Relaxed structures from a DFT study of AlF2 adsorbed on W(110)

They can include metastable forms and reference structures, such as a clean host or a free molecule. Learned potentials proposed many of the starting structures, and made any amorphous part.

A slab (AlF2W64), relaxed in rev-vdW-DF2 with the first 32 atoms held:
67
Lattice="10.9878 0 0 -3.6626 10.3594 0 0 0 22.5" pbc="T T F"
W 0 0 6
W 2.747 0 6
W 5.494 0 6
W 8.241 0 6
W -0.916 2.59 6
W 1.831 2.59 6
W 4.578 2.59 6
W 7.325 2.59 6
W -1.831 5.18 6
W 0.916 5.18 6
W 3.663 5.18 6
W 6.41 5.18 6
W -2.747 7.769 6
W 0 7.769 6
W 2.747 7.769 6
W 5.494 7.769 6
W 0.916 1.295 8.243
W 3.663 1.295 8.243
W 6.41 1.295 8.243
W 9.156 1.295 8.243
W 0 3.885 8.243
W 2.747 3.885 8.243
W 5.494 3.885 8.243
W 8.241 3.885 8.243
W -0.916 6.475 8.243
W 1.831 6.475 8.243
W 4.578 6.475 8.243
W 7.325 6.475 8.243
W -1.831 9.064 8.243
W 0.916 9.064 8.243
W 3.663 9.064 8.243
W 6.41 9.064 8.243
W 0.01 0.014 10.462
W 8.245 0.002 10.492
W 1.834 2.594 10.489
W 4.579 2.585 10.488
W 7.326 2.591 10.487
W 10.069 2.594 10.489
W 0.911 5.178 10.488
W 3.658 5.174 10.485
W 6.401 5.185 10.492
W 9.15 5.183 10.49
W -2.746 7.774 10.493
W 0.001 7.771 10.487
W 2.755 7.763 10.492
W 5.488 7.761 10.49
W -0.91 10.358 10.489
W 1.837 10.354 10.49
W 0.903 1.277 12.642
W 2.735 3.868 12.643
W 5.497 3.868 12.642
W 1.815 6.472 12.642
W 3.661 1.287 12.655
W 6.408 1.296 12.656
W 9.146 1.298 12.665
W -0.007 3.881 12.655
W 8.236 3.898 12.662
W 4.559 6.448 12.721
W -0.914 6.473 12.656
W 7.342 6.5 12.673
W -1.825 9.055 12.665
W 0.93 9.064 12.662
W 3.681 9.089 12.673
W 6.416 9.074 12.676
F 4.627 6.544 14.942
Al 5.652 7.992 14.925
F 5.941 8.407 16.505

A slab (AlF2W64), relaxed in rev-vdW-DF2 with the first 32 atoms held:
67
Lattice="10.9878 0 0 -3.6626 10.3594 0 0 0 22.5" pbc="T T F"
W 0 0 6
W 2.747 0 6
W 5.494 0 6
W 8.241 0 6
W -0.916 2.59 6
W 1.831 2.59 6
W 4.578 2.59 6
W 7.325 2.59 6
W -1.831 5.18 6
W 0.916 5.18 6
W 3.663 5.18 6
W 6.41 5.18 6
W -2.747 7.769 6
W 0 7.769 6
W 2.747 7.769 6
W 5.494 7.769 6
W 0.916 1.295 8.243
W 3.663 1.295 8.243
W 6.41 1.295 8.243
W 9.156 1.295 8.243
W 0 3.885 8.243
W 2.747 3.885 8.243
W 5.494 3.885 8.243
W 8.241 3.885 8.243
W -0.916 6.475 8.243
W 1.831 6.475 8.243
W 4.578 6.475 8.243
W 7.325 6.475 8.243
W -1.831 9.064 8.243
W 0.916 9.064 8.243
W 3.663 9.064 8.243
W 6.41 9.064 8.243
W 0.004 0.003 10.492
W 2.757 0.014 10.462
W -0.915 2.591 10.487
W 1.828 2.595 10.489
W 4.581 2.594 10.489
W 7.326 2.585 10.488
W 0.909 5.183 10.49
W 3.658 5.178 10.488
W 6.405 5.174 10.485
W 9.148 5.185 10.493
W 0.001 7.774 10.493
W 2.748 7.771 10.487
W 5.502 7.763 10.492
W 8.235 7.761 10.49
W 1.837 10.358 10.489
W 4.584 10.354 10.49
W 3.65 1.277 12.642
W 5.482 3.868 12.643
W 8.244 3.868 12.642
W 4.562 6.472 12.642
W 0.905 1.298 12.664
W 6.408 1.287 12.655
W 9.155 1.296 12.657
W -0.005 3.898 12.662
W 2.74 3.881 12.655
W 7.306 6.448 12.722
W -0.899 6.5 12.673
W 1.833 6.473 12.656
W -1.823 9.073 12.676
W 0.922 9.055 12.665
W 3.677 9.064 12.663
W 6.428 9.089 12.673
F 7.383 6.539 14.942
Al -2.616 8.012 14.924
F -2.346 8.441 16.504

A slab (AlF2W64), relaxed in rev-vdW-DF2 with the first 32 atoms held:
67
Lattice="10.9878 0 0 -3.6626 10.3594 0 0 0 22.5" pbc="T T F"
W 0 0 6
W 2.747 0 6
W 5.494 0 6
W 8.241 0 6
W -0.916 2.59 6
W 1.831 2.59 6
W 4.578 2.59 6
W 7.325 2.59 6
W -1.831 5.18 6
W 0.916 5.18 6
W 3.663 5.18 6
W 6.41 5.18 6
W -2.747 7.769 6
W 0 7.769 6
W 2.747 7.769 6
W 5.494 7.769 6
W 0.916 1.295 8.243
W 3.663 1.295 8.243
W 6.41 1.295 8.243
W 9.156 1.295 8.243
W 0 3.885 8.243
W 2.747 3.885 8.243
W 5.494 3.885 8.243
W 8.241 3.885 8.243
W -0.916 6.475 8.243
W 1.831 6.475 8.243
W 4.578 6.475 8.243
W 7.325 6.475 8.243
W -1.831 9.064 8.243
W 0.916 9.064 8.243
W 3.663 9.064 8.243
W 6.41 9.064 8.243
W 2.755 0.014 10.464
W 10.985 0.001 10.489
W -0.915 2.589 10.491
W 1.829 2.595 10.485
W 4.578 2.59 10.488
W 7.329 2.587 10.49
W -1.829 5.18 10.498
W 0.902 5.189 10.5
W 3.657 5.18 10.485
W 6.399 5.168 10.464
W -2.736 7.762 10.489
W 0.001 7.768 10.498
W 2.748 7.77 10.491
W 5.492 7.772 10.489
W 1.835 10.357 10.49
W 4.587 10.353 10.497
W 3.658 1.289 12.642
W 5.498 3.891 12.642
W 7.284 6.433 12.622
W -1.806 9.117 12.622
W 0.906 1.304 12.661
W 6.407 1.296 12.662
W 9.158 1.284 12.662
W -0.003 3.874 12.653
W 2.746 3.885 12.655
W 8.239 3.871 12.661
W 1.841 6.481 12.653
W 4.567 6.481 12.661
W 0.928 9.071 12.661
W 3.673 9.067 12.662
W 6.429 9.051 12.7
W -0.895 6.46 12.771
Al -2.586 7.655 14.814
F -1.131 6.628 14.979
F 7.851 8.041 16.331
